Relaxed crystal structures

Cs3MnO3 (P-1), relaxed in r2SCAN:
{"group": "P-1", "cell": {"a": 6.959, "b": 7.392, "c": 7.363, "alpha": 77.99, "beta": 63.38, "gamma": 89.33}, "sites": [["Cs", "2i", 0.0094, 0.1594, 0.1445], ["Cs", "2i", 0.4304, 0.9548, 0.292], ["Cs", "2i", 0.4618, 0.5337, 0.7487], ["Mn", "2i", 0.0061, 0.6469, 0.3401], ["O", "2i", 0.1391, 0.6004, 0.5259], ["O", "2i", 0.2208, 0.2299, 0.676], ["O", "2i", 0.2383, 0.7736, 0.097]]}

CsMnP (P4/nmm), relaxed in r2SCAN:
{"group": "P4/nmm", "origin": 2, "cell": {"a": 4.248, "c": 9.178}, "sites": [["Mn", "2a", 0.75, 0.25, 0], ["P", "2c", 0.25, 0.25, 0.1424], ["Cs", "2c", 0.25, 0.25, 0.6621]]}

Cs3Mn4P3Cl2 (P4/mmm), relaxed in r2SCAN:
{"group": "P4/mmm", "cell": {"a": 4.107, "c": 18.565}, "sites": [["P", "1a", 0, 0, 0], ["Mn", "4i", 0, 0.5, 0.0787], ["P", "2h", 0.5, 0.5, 0.1468], ["Cs", "2g", 0, 0, 0.2768], ["Cl", "2h", 0.5, 0.5, 0.3881], ["Cs", "1b", 0, 0, 0.5]]}

Cs2MnPF (P4/nmm), relaxed in r2SCAN:
{"group": "P4/nmm", "origin": 2, "cell": {"a": 4.241, "c": 15.338}, "sites": [["Mn", "2a", 0.75, 0.25, 0], ["P", "2c", 0.25, 0.25, 0.0854], ["Cs", "2c", 0.25, 0.25, 0.7975], ["F", "2c", 0.25, 0.25, 0.5892], ["Cs", "2c", 0.25, 0.25, 0.3997]]}

Cs2Mn2PN (P4mm), relaxed in r2SCAN:
{"group": "P4mm", "cell": {"a": 3.855, "c": 12.134}, "sites": [["Mn", "2c", 0.5, 0, 0], ["N", "1a", 0, 0, 0.0622], ["P", "1b", 0.5, 0.5, 0.8832], ["Cs", "1b", 0.5, 0.5, 0.2428], ["Cs", "1a", 0, 0, 0.7085]]}

Cs4MnPF3 (P4/nmm), relaxed in r2SCAN:
{"group": "P4/nmm", "origin": 2, "cell": {"a": 4.245, "c": 27.421}, "sites": [["Mn", "2a", 0.75, 0.25, 0], ["P", "2c", 0.25, 0.25, 0.0477], ["Cs", "2c", 0.25, 0.25, 0.8868], ["F", "2c", 0.25, 0.25, 0.771], ["Cs", "2c", 0.25, 0.25, 0.2252], ["Cs", "2c", 0.25, 0.25, 0.6639], ["F", "2c", 0.25, 0.25, 0.3337], ["F", "2c", 0.25, 0.25, 0.5538], ["Cs", "2c", 0.25, 0.25, 0.4447]]}
